Relaxed surfaces of ZrHf3N4 (P-6m2)

Miller indices refer to the conventional cell with roughly a = 3.1 Å, c = 10.9 Å. A slab's termination, or an adsorbate's site, needn't be the most stable one. Unless it was free, the lattice is the bulk crystal's, which may come from another functional.

A (10-10) slab (12 Hf, 16 N and 4 Zr atoms), relaxed in r2SCAN with the first 16 atoms held:
32
Lattice="3.1818 0 0 0 10.7254 0 0 0 26.9405" pbc="T T F"
N 1.591 1.454 11.174
Hf 1.591 5.363 11.174
N 1.591 9.271 11.174
Hf 0 2.696 12.092
Hf 0 8.029 12.092
Zr 1.591 0 13.011
N 1.591 3.949 13.011
N 1.591 6.776 13.011
N 0 1.454 13.929
Hf 0 5.363 13.929
N 0 9.271 13.929
Hf 1.591 2.696 14.848
Hf 1.591 8.029 14.848
Zr 0 0 15.766
N 0 3.949 15.766
N 0 6.776 15.766
Zr 1.591 0 7.708
N 0 1.463 8.419
N 0 9.263 8.419
Hf 1.591 2.615 9.401
Hf 1.591 8.111 9.401
Zr 0 0 10.293
N 0 3.924 10.267
N 0 6.801 10.267
Hf 1.591 5.363 16.639
N 1.591 1.478 16.685
N 1.591 9.247 16.685
Hf 0 2.77 17.528
Hf 0 7.955 17.528
N 1.591 3.938 18.534
N 1.591 6.787 18.534
Hf 0 5.363 19.201

A (10-13) slab (30 Hf, 40 N and 10 Zr atoms), relaxed in r2SCAN with the first 26 atoms held:
80
Lattice="6.3635 0 0 1.5909 13.5414 0 0 0 25.9124" pbc="T T F"
Zr 3.182 9.616 10.946
Zr 6.364 9.616 10.946
N 3.182 0.885 11.175
N 6.364 0.885 11.175
Hf 1.591 12.313 11.865
Hf 4.773 12.313 11.865
N 1.591 10.207 12.562
N 4.773 10.207 12.562
Hf 1.591 1.444 12.765
Hf 4.773 1.444 12.765
N 3.182 3.124 12.9
N 6.364 3.124 12.9
Hf 1.591 4.677 12.938
Hf 4.773 4.677 12.938
N 3.182 6.222 12.969
N 6.364 6.222 12.969
Zr 1.591 7.934 13.129
Zr 4.773 7.934 13.129
N 3.182 12.744 13.357
N 6.364 12.744 13.357
Hf 3.182 10.631 14.047
Hf 6.364 10.631 14.047
N 3.182 8.525 14.744
N 6.364 8.525 14.744
Hf 1.591 13.303 14.948
Hf 4.773 13.303 14.948
Hf 6.364 2.183 7.724
N 6.364 0.128 8.236
N 4.774 13.259 8.376
Hf 1.55 4.845 8.514
Hf 4.814 4.845 8.513
N 3.183 6.489 8.457
N 6.362 6.503 8.509
N 3.168 9.612 8.546
N 6.377 9.612 8.549
Hf 1.595 8.063 8.661
Hf 4.768 8.075 8.656
Zr 4.771 11.266 8.838
Zr 1.593 11.256 8.865
N 1.548 2.592 8.998
N 4.818 2.592 8.997
Hf 1.643 0.448 9.554
Hf 4.722 0.447 9.554
N 3.163 11.868 10.377
N 6.383 11.866 10.377
Hf 3.182 3.089 10.518
Hf 6.363 3.128 10.627
N 1.592 4.794 10.724
N 4.771 4.795 10.72
Hf 3.182 6.337 10.762
Hf 6.364 6.339 10.771
N 1.591 7.909 10.758
N 4.772 7.909 10.756
N 1.591 1.44 15.106
N 4.773 1.441 15.106
Hf 3.182 3.02 15.117
Hf 6.363 3.028 15.128
N 1.588 4.557 15.161
N 4.775 4.557 15.163
Zr 3.182 6.249 15.283
Zr 6.363 6.288 15.387
N 1.613 11.085 15.547
N 4.75 11.085 15.546
Hf 1.537 8.944 16.348
Hf 4.826 8.945 16.348
N 1.648 6.815 16.942
N 4.715 6.816 16.942
Hf 3.18 11.654 17.022
Hf 6.364 11.672 17.023
Hf 1.585 1.278 17.211
Hf 4.779 1.274 17.213
N 1.609 13.239 17.346
N 4.755 13.24 17.342
N 3.183 2.807 17.382
N 6.362 2.807 17.428
Zr 1.632 4.514 17.411
Zr 4.731 4.513 17.411
N 6.363 9.712 17.523
N 3.181 9.328 17.663
Hf 3.182 7.243 18.208

A (11-28) slab (30 Hf, 40 N and 10 Zr atoms), relaxed in r2SCAN:
80
Lattice="5.511 0 0 0 16.6437 0 0 0 24.4002" pbc="T T F"
N 0.723 4.871 7.541
N 4.804 13.234 7.578
N 4.528 0.719 7.677
Hf 5.425 2.893 7.712
Zr 1.688 6.88 7.69
N 0.966 9.147 7.678
Hf 3.803 15.17 7.748
Hf 0.095 11.242 7.766
N 3.699 3.529 8.557
N 3.566 7.824 8.643
N 1.822 11.891 8.618
Hf 2.861 1.479 8.672
Zr 4.512 5.693 8.656
Hf 2.647 9.836 8.704
Hf 1.013 13.997 8.699
N 1.934 16.091 8.652
Hf 0.124 0.274 9.501
N 0.902 2.361 9.489
Hf 5.383 8.605 9.486
N 4.607 10.703 9.548
Zr 1.843 4.472 9.577
Hf 3.665 12.791 9.609
N 0.884 6.639 9.701
N 4.628 14.942 9.705
N 3.699 1.115 10.57
N 1.806 9.463 10.6
Zr 4.597 3.252 10.691
N 3.641 5.404 10.749
Hf 2.717 7.424 10.671
Hf 0.916 11.571 10.72
Hf 2.79 15.737 10.698
N 1.876 13.695 10.76
Hf 5.507 6.216 11.645
N 4.59 8.255 11.596
N 0.924 16.549 11.594
Zr 1.829 2.053 11.69
N 0.943 4.205 11.74
Hf 3.689 10.374 11.698
N 4.57 12.496 11.744
Hf 0.005 14.513 11.657
Zr 4.584 0.821 12.71
Hf 2.761 5.005 12.743
N 1.815 7.023 12.657
Hf 0.934 9.144 12.703
N 3.699 15.313 12.66
N 3.679 2.969 12.806
N 1.834 11.263 12.804
Hf 2.752 13.302 12.756
N 4.632 5.823 13.64
Hf 0.034 3.781 13.702
Hf 3.672 7.947 13.68
Hf 5.473 12.094 13.729
N 0.885 14.114 13.652
Zr 1.842 16.267 13.709
N 0.944 1.76 13.831
N 4.562 10.055 13.801
N 1.872 4.576 14.695
N 3.639 12.879 14.699
Hf 0.91 6.727 14.791
Zr 4.598 15.046 14.823
N 3.658 0.513 14.911
Hf 2.88 2.6 14.899
N 1.852 8.816 14.852
Hf 2.628 10.913 14.914
Hf 0.105 1.396 15.728
N 4.69 3.427 15.748
Hf 3.768 5.521 15.701
Hf 5.402 9.683 15.696
Zr 1.757 13.825 15.744
N 4.577 7.627 15.782
N 0.811 11.694 15.757
N 0.944 15.989 15.843
Hf 2.851 8.277 16.634
N 1.772 2.155 16.723
Hf 1.048 4.348 16.652
N 3.722 10.371 16.722
Zr 4.443 12.638 16.711
Hf 2.669 16.625 16.688
N 2.048 6.284 16.822
N 3.478 14.647 16.859

A (10-12) slab (15 Hf, 20 N and 5 Zr atoms), relaxed in r2SCAN with the first 14 atoms held:
40
Lattice="3.1818 0 0 0 12.0584 0 0 0 27.5778" pbc="T T F"
N 0 4.348 11.566
Hf 1.591 2.671 11.737
N 0 9.994 12.402
N 1.591 0.574 12.725
Zr 0 7.861 13.371
N 1.591 6.147 13.523
Hf 0 4.623 13.773
Hf 1.591 10.679 13.786
N 1.591 3.089 14.017
Hf 0 1.412 14.188
N 1.591 8.734 14.853
N 0 11.373 15.176
Zr 1.591 6.601 15.822
N 0 4.888 15.974
N 0 0.197 7.705
N 1.591 8.704 8.576
Zr 0 10.373 8.567
Hf 1.591 1.084 8.67
Hf 0 7.2 8.962
N 1.591 5.636 9.065
Hf 0 3.96 9.364
N 1.591 11.272 9.931
N 0 1.864 10.268
Zr 1.591 9.13 10.961
N 0 7.41 11.054
Hf 1.591 5.849 11.322
Hf 0 12.005 11.293
Hf 1.591 3.399 16.225
Hf 0 9.336 16.261
N 0 1.831 16.475
Hf 1.591 0.145 16.589
N 0 7.44 17.322
N 1.591 10.099 17.629
Zr 0 5.301 18.212
N 1.591 3.569 18.487
Hf 0 2.037 18.574
Hf 1.591 8.226 18.893
N 1.591 0.514 18.984
Hf 0 10.976 18.955
N 0 9.136 19.847

A (20-21) slab (24 Hf, 32 N and 8 Zr atoms), relaxed in r2SCAN with the first 28 atoms held:
64
Lattice="3.1818 0 0 1.5909 21.627 0 0 0 27.7967" pbc="T T F"
N 1.591 11.495 11.6
Zr 3.182 20.808 11.87
Hf 3.182 7.261 11.982
Hf 1.591 15.372 12.098
N 1.591 3.098 12.373
N 1.591 19.249 12.596
N 1.591 5.902 12.733
Hf 3.182 12.61 12.669
N 3.182 0.506 12.966
Zr 1.591 9.819 13.236
Hf 3.182 17.899 13.348
Hf 3.182 4.383 13.464
N 1.591 13.736 13.739
Hf 1.591 1.621 14.035
N 3.182 8.259 13.962
N 1.591 16.54 14.1
N 3.182 11.144 14.333
Zr 1.591 20.457 14.603
Hf 1.591 6.91 14.715
Hf 3.182 15.021 14.831
N 3.182 2.747 15.106
N 3.182 18.897 15.329
Hf 1.591 12.259 15.402
N 3.182 5.551 15.466
N 1.591 0.155 15.699
Zr 3.182 9.468 15.969
Hf 1.591 17.548 16.081
Hf 1.591 4.032 16.197
N 3.182 1.07 7.812
Zr 1.591 10.514 7.966
N 3.182 8.974 8.482
Hf 1.591 2.128 8.568
N 3.182 11.866 8.864
Zr 1.591 21.131 9.227
Hf 1.591 7.7 9.306
N 3.182 3.422 9.656
N 3.182 19.56 9.797
N 3.182 6.284 9.979
Hf 1.591 12.877 9.99
N 1.591 0.832 10.233
Zr 3.182 10.173 10.533
Hf 1.591 4.749 10.645
Hf 1.591 18.335 10.681
N 3.182 14.064 11.011
N 1.591 8.613 11.207
Hf 3.182 1.985 11.308
N 3.182 16.923 11.375
N 3.182 13.38 16.481
N 1.591 7.885 16.686
Hf 3.182 1.262 16.848
N 3.182 16.18 16.845
N 1.591 10.808 17.066
Zr 3.182 20.002 17.284
Hf 3.182 6.489 17.367
Hf 1.591 14.661 17.526
N 1.591 2.428 17.874
Hf 3.182 11.983 18.069
N 1.591 18.539 18.138
N 1.591 5.238 18.249
Hf 3.182 3.741 18.725
Hf 3.182 17.139 18.739
N 1.591 13.003 19.231
N 1.591 15.817 19.585
Hf 3.182 14.326 20.064

A (10-11) slab (12 Hf, 16 N and 4 Zr atoms), relaxed in r2SCAN with the first 15 atoms held:
32
Lattice="3.1818 0 0 1.5909 11.0737 0 0 0 26.6479" pbc="T T F"
Hf 1.591 4.051 11.141
Hf 3.182 1.24 11.368
Zr 3.182 9.474 11.586
N 1.591 7.837 12.114
N 1.591 2.225 12.569
Hf 3.182 6.405 12.694
N 1.591 10.654 12.838
N 1.591 4.963 13.272
Hf 3.182 3.366 13.81
Hf 1.591 0.555 14.036
Zr 1.591 8.788 14.255
N 3.182 7.151 14.783
N 3.182 1.54 15.238
Hf 1.591 5.719 15.363
N 3.182 9.968 15.506
N 3.182 0.788 7.799
Hf 1.591 1.745 8.686
Zr 1.591 10.127 9.001
N 3.182 8.496 9.372
N 3.182 2.876 9.937
Hf 1.591 7.166 10.103
N 1.591 0.239 10.163
N 3.182 5.683 10.613
N 3.182 4.276 15.956
Hf 1.591 2.663 16.435
Hf 1.591 10.914 16.78
Zr 3.182 8.018 16.858
N 1.591 6.451 17.514
N 1.591 0.87 17.943
Hf 3.182 4.978 17.95
N 1.591 3.599 18.648
Hf 3.182 2.066 18.926

A (20-25) slab (27 Hf, 36 N and 9 Zr atoms), relaxed in r2SCAN with the first 27 atoms held:
72
Lattice="3.1818 0 0 1.5909 25.4942 0 0 0 26.0087" pbc="T T F"
N 1.591 10.744 10.978
Hf 1.591 24.785 11.263
N 3.182 13.34 11.553
N 3.182 6.808 11.724
Zr 1.591 8.528 11.738
Hf 1.591 5.266 11.826
Hf 1.591 2.03 11.931
N 3.182 3.716 11.922
N 1.591 22.747 12.137
Hf 3.182 11.293 12.422
N 3.182 25.343 12.713
N 3.182 18.811 12.884
Zr 1.591 20.53 12.897
Hf 1.591 17.269 12.985
Hf 1.591 14.033 13.09
N 3.182 15.718 13.081
N 3.182 9.255 13.296
Hf 3.182 23.296 13.581
N 1.591 11.851 13.872
N 1.591 5.319 14.043
Hf 3.182 3.777 14.144
Zr 3.182 7.039 14.056
Hf 3.182 0.541 14.249
N 1.591 2.227 14.24
N 3.182 21.258 14.455
Hf 1.591 9.804 14.74
N 1.591 23.853 15.031
N 1.591 25.456 7.711
Hf 3.182 14.295 7.933
N 3.182 21.821 8.195
N 3.182 18.721 8.401
Hf 1.591 20.304 8.429
Zr 1.591 23.502 8.364
Hf 1.591 17.024 8.512
N 3.182 12.287 8.693
Hf 1.591 0.747 8.771
N 1.591 14.82 9.292
N 1.591 8.338 9.354
Zr 3.182 10.027 9.493
N 1.591 5.239 9.57
Hf 3.182 6.814 9.6
Hf 3.182 3.541 9.712
N 3.182 24.234 9.819
Hf 1.591 12.734 10.038
N 3.182 1.345 10.421
N 1.591 20.297 10.527
Zr 3.182 22.013 10.613
N 1.591 17.205 10.722
Hf 3.182 18.768 10.698
Hf 3.182 15.493 10.781
N 1.591 17.321 15.174
Zr 3.182 19.055 15.189
Hf 3.182 15.826 15.298
Hf 3.182 12.567 15.356
N 1.591 14.243 15.409
N 1.591 7.761 15.604
N 3.182 10.384 16.183
Hf 1.591 21.721 16.199
Zr 1.591 5.519 16.29
Hf 1.591 2.224 16.362
N 3.182 3.762 16.41
Hf 3.182 24.547 16.442
N 3.182 0.675 16.63
N 1.591 19.627 16.657
Hf 3.182 8.377 17.235
N 3.182 22.643 17.151
Zr 1.591 17.637 17.381
Hf 1.591 14.283 17.513
Hf 1.591 11.115 17.588
N 3.182 15.808 17.559
N 3.182 12.72 17.774
N 1.591 9.196 18.282

A (10-13) slab (15 Hf, 20 N and 5 Zr atoms), relaxed in r2SCAN with the first 14 atoms held:
40
Lattice="3.1818 0 0 1.5909 13.5414 0 0 0 25.2223" pbc="T T F"
N 1.591 4.806 10.718
Hf 3.182 6.359 10.755
N 1.591 7.904 10.786
Zr 3.182 9.616 10.946
N 3.182 0.885 11.175
Hf 1.591 12.313 11.865
N 1.591 10.207 12.562
Hf 1.591 1.444 12.765
N 3.182 3.124 12.9
Hf 1.591 4.677 12.938
N 3.182 6.222 12.969
Zr 1.591 7.934 13.129
N 3.182 12.744 13.357
Hf 3.182 10.631 14.047
Hf 3.182 2.142 7.657
N 3.182 0.077 8.236
Hf 1.591 4.813 8.474
N 3.182 6.519 8.494
N 3.182 9.625 8.546
Hf 1.591 8.099 8.667
Zr 1.591 11.3 8.832
N 1.591 2.548 9.059
Hf 1.591 0.397 9.615
N 3.182 11.85 10.374
Hf 3.182 3.094 10.597
N 3.182 8.525 14.771
Hf 1.591 13.336 14.898
N 1.591 1.461 15.09
Hf 3.182 3.046 15.126
N 1.591 4.546 15.131
Zr 3.182 6.274 15.295
N 1.591 11.11 15.518
Hf 1.591 8.85 16.523
N 1.591 6.725 16.806
Hf 3.182 11.671 16.982
Hf 1.591 1.303 17.19
N 1.591 13.278 17.312
N 3.182 2.831 17.366
Zr 1.591 4.674 17.357
N 3.182 9.716 17.537

A (20-23) slab (24 Hf, 32 N and 8 Zr atoms), relaxed in r2SCAN with the first 30 atoms held:
64
Lattice="3.1818 0 0 1.5909 22.9885 0 0 0 26.6902" pbc="T T F"
Zr 3.182 20.676 11.262
Hf 3.182 0.534 11.375
N 3.182 10.704 11.357
N 1.591 13.363 11.397
Hf 1.591 3.353 11.477
N 1.591 18.989 11.597
Hf 3.182 17.5 12.007
N 1.591 16 12.413
Zr 3.182 8.687 12.548
N 1.591 21.703 12.642
N 1.591 1.373 12.683
Hf 1.591 11.533 12.661
Hf 3.182 14.351 12.762
N 1.591 7 12.882
Hf 3.182 5.51 13.292
N 1.591 4.011 13.699
Zr 1.591 19.686 13.834
N 1.591 9.713 13.928
Hf 3.182 22.532 13.946
Hf 3.182 2.362 14.048
N 3.182 12.372 13.968
N 3.182 17.998 14.168
Hf 1.591 16.509 14.578
N 3.182 15.01 14.985
Zr 1.591 7.696 15.119
Hf 3.182 10.542 15.232
N 3.182 20.712 15.214
N 3.182 0.382 15.254
Hf 1.591 13.361 15.333
N 3.182 6.009 15.453
N 3.182 0.486 7.78
Hf 1.591 1.344 8.767
Zr 1.591 21.616 8.773
N 1.591 11.471 9.034
N 3.182 19.969 8.953
Hf 1.591 18.532 9.516
N 3.182 16.996 9.802
Hf 3.182 12.454 9.915
N 3.182 2.321 10.139
Zr 1.591 9.693 10.066
N 3.182 22.671 10.058
N 3.182 8 10.243
Hf 1.591 15.378 10.284
Hf 1.591 6.589 10.813
N 3.182 5.044 11.139
Hf 1.591 4.584 15.849
N 3.182 3.046 16.273
Zr 3.182 18.618 16.333
N 3.182 8.718 16.484
N 1.591 11.393 16.544
Hf 1.591 1.379 16.567
Hf 1.591 21.512 16.587
N 1.591 16.953 16.81
Hf 3.182 15.439 17.063
Zr 3.182 6.681 17.619
N 1.591 13.98 17.652
Hf 3.182 12.377 17.789
N 3.182 22.41 17.86
Hf 1.591 9.639 17.969
N 1.591 5.025 18.07
Hf 3.182 3.513 18.329
N 3.182 10.632 18.842
N 1.591 2.059 18.865
Hf 3.182 0.503 18.966

A (21-30) slab (30 Hf, 40 N and 10 Zr atoms), relaxed in r2SCAN with the first 32 atoms held:
80
Lattice="8.4182 0 0 0 10.7254 0 0 0 25.762" pbc="T T F"
N 3.006 1.454 10.972
Hf 3.006 5.363 10.972
N 3.006 9.271 10.972
Hf 4.81 2.696 11.319
Hf 4.81 8.029 11.319
Zr 6.614 0 11.666
N 6.614 3.949 11.666
N 6.614 6.776 11.666
N 0 1.454 12.013
Hf 0 5.363 12.013
N 0 9.271 12.013
Hf 1.804 2.696 12.36
Hf 1.804 8.029 12.36
Zr 3.608 0 12.707
N 3.608 3.949 12.707
N 3.608 6.776 12.707
N 5.412 1.454 13.055
Hf 5.412 5.363 13.055
N 5.412 9.271 13.055
Hf 7.216 2.696 13.402
Hf 7.216 8.029 13.402
Zr 0.601 0 13.749
N 0.601 3.949 13.749
N 0.601 6.776 13.749
N 2.405 1.454 14.096
Hf 2.405 5.363 14.096
N 2.405 9.271 14.096
Hf 4.209 2.696 14.443
Hf 4.209 8.029 14.443
Zr 6.013 0 14.79
N 6.013 3.949 14.79
N 6.013 6.776 14.79
Zr 2.038 0 7.682
N 3.589 1.515 7.935
N 3.589 9.21 7.935
Hf 5.361 2.688 8.312
Hf 5.361 8.037 8.312
N 7.09 3.938 8.65
N 7.09 6.787 8.65
Zr 7.435 0 8.662
N 0.698 1.414 8.87
Hf 0.226 5.363 8.931
N 0.698 9.311 8.87
Hf 2.419 2.657 9.249
Hf 2.419 8.068 9.249
Zr 4.247 0 9.53
N 4.262 3.896 9.581
N 4.262 6.83 9.581
N 6.018 1.448 9.876
N 6.018 9.277 9.876
Hf 5.954 5.363 9.972
Hf 7.861 2.662 10.184
Hf 7.861 8.064 10.184
N 1.178 3.973 10.596
N 1.178 6.753 10.596
Zr 1.248 0 10.678
Hf 7.778 5.363 15.07
N 7.841 1.419 15.169
N 7.841 9.306 15.169
Hf 1.16 2.691 15.57
Hf 1.16 8.034 15.57
Zr 3.073 0 15.826
N 2.997 3.957 15.879
N 2.997 6.768 15.879
N 4.754 1.513 16.195
Hf 4.791 5.363 16.21
N 4.754 9.212 16.195
Hf 6.591 2.721 16.503
Hf 6.591 8.004 16.503
Zr 0.345 0 16.856
N 8.335 3.976 16.892
N 8.335 6.749 16.892
N 1.94 1.451 17.129
Hf 1.571 5.363 17.068
N 1.94 9.274 17.129
Hf 3.641 2.718 17.454
Hf 3.641 8.008 17.454
N 5.441 3.888 17.813
N 5.441 6.837 17.813
Hf 6.978 5.363 18.036

A (10-14) slab (18 Hf, 24 N and 6 Zr atoms), relaxed in r2SCAN with the first 18 atoms held:
48
Lattice="3.1818 0 0 0 15.3791 0 0 0 25.8895" pbc="T T F"
Zr 1.591 6.822 10.703
Hf 0 13.853 11.343
N 0 11.551 11.612
N 1.591 0.118 11.716
Hf 0 1.65 11.973
Hf 0 9.36 11.995
N 1.591 3.174 12.223
N 0 7.177 12.386
Zr 0 4.847 12.624
Hf 1.591 11.878 13.265
N 1.591 9.576 13.533
N 0 13.522 13.637
Hf 1.591 7.386 13.916
Hf 1.591 15.054 13.895
N 0 1.2 14.145
N 1.591 5.203 14.307
Zr 1.591 2.872 14.546
Hf 0 9.903 15.187
Hf 0 2.296 7.646
N 1.591 4.079 7.849
N 0 0.164 7.888
Hf 0 5.611 8.21
Hf 0 13.481 8.19
N 1.591 7.161 8.323
N 0 11.031 8.606
Zr 0 8.798 8.852
Hf 1.591 0.445 9.426
N 1.591 13.546 9.675
N 0 2.109 9.812
Hf 1.591 11.328 9.932
Hf 1.591 3.62 10.057
N 0 5.171 10.263
N 1.591 9.134 10.444
N 0 7.618 15.472
N 1.591 11.527 15.589
Hf 0 13.086 15.819
Hf 0 5.39 15.986
N 1.591 14.584 16.058
N 0 3.202 16.276
Zr 0 0.879 16.453
Hf 1.591 7.949 17.011
N 1.591 5.833 17.282
N 0 9.497 17.554
Hf 1.591 11.081 17.648
Hf 1.591 3.171 17.78
N 1.591 1.153 18.037
N 0 12.574 18.029
Zr 1.591 14.367 18.264

A (11-27) slab (30 Hf, 40 N and 10 Zr atoms), relaxed in r2SCAN with the first 30 atoms held:
80
Lattice="5.511 0 0 2.7555 15.4612 0 0 0 25.8348" pbc="T T F"
Hf 6.429 14.598 10.896
N 7.348 12.472 10.982
Hf 2.755 10.457 11.183
Zr 4.592 6.294 11.448
N 3.674 8.449 11.392
N 3.674 4.14 11.504
Hf 2.755 2.132 11.713
N 1.837 0.117 11.914
Hf 3.674 13.452 12
N 4.592 11.326 12.086
Hf 5.511 9.311 12.287
N 6.429 7.303 12.496
N 0.918 2.994 12.608
Zr 1.837 5.148 12.552
Hf 5.511 0.986 12.817
N 7.348 14.432 13.018
Hf 6.429 12.306 13.104
N 1.837 10.18 13.189
Hf 2.755 8.165 13.39
N 3.674 6.157 13.599
N 3.674 1.848 13.712
Zr 4.592 4.003 13.655
Hf 5.511 15.302 13.92
N 4.592 13.287 14.122
Hf 3.674 11.16 14.207
N 4.592 9.034 14.293
Hf 5.511 7.019 14.494
N 0.918 5.011 14.703
N 0.918 0.702 14.815
Zr 1.837 2.857 14.759
N 1.654 4.447 7.621
N 2.042 0.541 7.722
Hf 0.928 2.544 7.785
Hf 5.58 14.024 8.014
N 6.481 11.939 8.092
N 6.287 7.73 8.258
Zr 7.232 9.708 8.265
Hf 5.661 5.678 8.427
N 4.653 3.496 8.602
Hf 3.714 1.357 8.78
N 7.315 14.756 8.81
Hf 2.657 12.711 9.045
N 3.593 10.702 9.133
Hf 2.859 4.488 9.315
N 3.752 6.439 9.318
Zr 4.539 8.549 9.295
N 1.846 2.439 9.701
Hf 0.904 0.255 9.751
Hf 5.402 11.539 9.937
N 4.607 13.634 9.85
N 6.458 5.325 10.345
Zr 1.858 7.455 10.314
N 6.405 9.611 10.298
Hf 5.517 3.322 10.653
N 4.616 1.265 10.833
Hf 2.739 14.155 14.998
N 7.344 12.138 15.226
Hf 6.439 10.008 15.288
N 1.845 7.885 15.43
Hf 2.835 5.902 15.728
Zr 4.589 1.709 15.911
N 3.64 3.822 15.862
N 6.411 15.021 15.905
Hf 5.421 13.065 16.233
N 4.63 10.992 16.326
Hf 3.699 8.91 16.411
N 4.649 6.798 16.532
Hf 5.584 4.708 16.63
Zr 1.762 0.551 16.91
N 0.93 2.716 16.896
Hf 2.716 11.881 17.137
N 3.593 13.892 17.055
Hf 6.404 7.646 17.402
N 1.874 9.799 17.417
N 1.725 5.581 17.574
Hf 2.679 3.395 17.688
Zr 7.219 14.907 17.936
N 3.482 1.441 17.978
N 6.504 12.635 18.089
Hf 5.703 10.668 18.15
